Relaxed surfaces of IrRhP (Fm-3m)

Miller indices refer to the conventional cell with roughly a = 11.1 Å. A slab's termination, or an adsorbate's site, needn't be the most stable one. Unless it was free, the lattice is the bulk crystal's, which may come from another functional.

A (100) slab (16 Ir, 16 P and 16 Rh atoms), relaxed in RPBE:
48
Lattice="7.9085 0 0 0 7.9085 0 0 0 25.5244" pbc="T T F"
P 5.956 1.952 7.538
P 1.952 5.956 7.538
Rh 3.915 1.982 8.608
Rh 1.982 3.915 8.608
Rh 5.927 3.993 8.608
Rh 3.993 5.927 8.608
Ir 1.982 0.047 8.65
Ir 0.047 1.982 8.65
Ir 7.862 5.926 8.65
Ir 5.926 7.862 8.65
P 0 0 9.968
P 3.954 0 9.959
P 0 3.954 9.959
P 3.954 3.954 9.957
Rh 5.944 0.006 11.401
Ir 3.958 1.963 11.366
Rh 7.903 1.965 11.401
Ir 1.963 3.958 11.366
Ir 5.945 3.951 11.366
Rh 0.006 5.944 11.401
Ir 3.951 5.945 11.366
Rh 1.965 7.903 11.401
P 1.989 1.989 12.76
P 5.919 1.989 12.764
P 1.989 5.919 12.764
P 5.919 5.919 12.76
Rh 1.965 0.006 14.124
Rh 0.006 1.965 14.124
Rh 7.903 5.944 14.124
Rh 5.944 7.903 14.124
Ir 3.951 1.963 14.158
Ir 1.963 3.951 14.158
Ir 5.945 3.958 14.158
Ir 3.958 5.945 14.158
P 0 0 15.556
P 3.954 0 15.566
P 0 3.954 15.566
P 3.954 3.954 15.568
Ir 5.926 0.047 16.874
Rh 3.993 1.982 16.917
Ir 7.862 1.982 16.874
Rh 5.927 3.915 16.917
Rh 1.982 3.993 16.917
Ir 0.047 5.926 16.874
Rh 3.915 5.927 16.917
Ir 1.982 7.862 16.874
P 1.952 1.952 17.986
P 5.956 5.956 17.986

A (100) slab with S added as an adsorbate (16 Ir, 16 P, 16 Rh and 1 S atoms), relaxed in RPBE with the first 34 atoms held:
49
Lattice="7.9085 0 0 0 7.9085 0 0 0 25.5244" pbc="T T F"
P 5.956 1.952 6.288
P 1.952 5.956 6.288
Ir 1.982 0.047 7.4
Ir 0.047 1.982 7.4
Rh 3.915 1.982 7.358
Rh 1.982 3.915 7.358
Rh 5.927 3.993 7.358
Rh 3.993 5.927 7.358
Ir 7.862 5.926 7.4
Ir 5.926 7.862 7.4
P 0 0 8.718
P 3.954 0 8.709
P 0 3.954 8.709
P 3.954 3.954 8.707
Ir 3.958 1.963 10.116
Ir 1.963 3.958 10.116
Ir 5.945 3.951 10.116
Ir 3.951 5.945 10.116
Rh 5.944 0.006 10.151
Rh 7.903 1.965 10.151
Rh 0.006 5.944 10.151
Rh 1.965 7.903 10.151
P 1.989 1.989 11.51
P 5.919 1.989 11.514
P 1.989 5.919 11.514
P 5.919 5.919 11.51
Rh 1.965 0.006 12.874
Rh 0.006 1.965 12.874
Ir 3.951 1.963 12.908
Ir 1.963 3.951 12.908
Ir 5.945 3.958 12.908
Ir 3.958 5.945 12.908
Rh 7.903 5.944 12.874
Rh 5.944 7.903 12.874
P 0.006 3.973 14.309
P 3.939 3.97 14.308
P 0.008 7.901 14.302
P 3.935 7.903 14.31
Ir 5.922 0.023 15.599
Rh 3.965 1.986 15.643
Ir 7.886 1.986 15.599
Rh 5.923 3.943 15.643
Ir 0.034 5.928 15.733
Ir 1.981 7.875 15.734
Rh 1.98 3.991 15.762
Rh 3.917 5.929 15.762
P 1.945 1.968 16.821
P 5.941 5.964 16.821
S 1.946 5.962 17.114
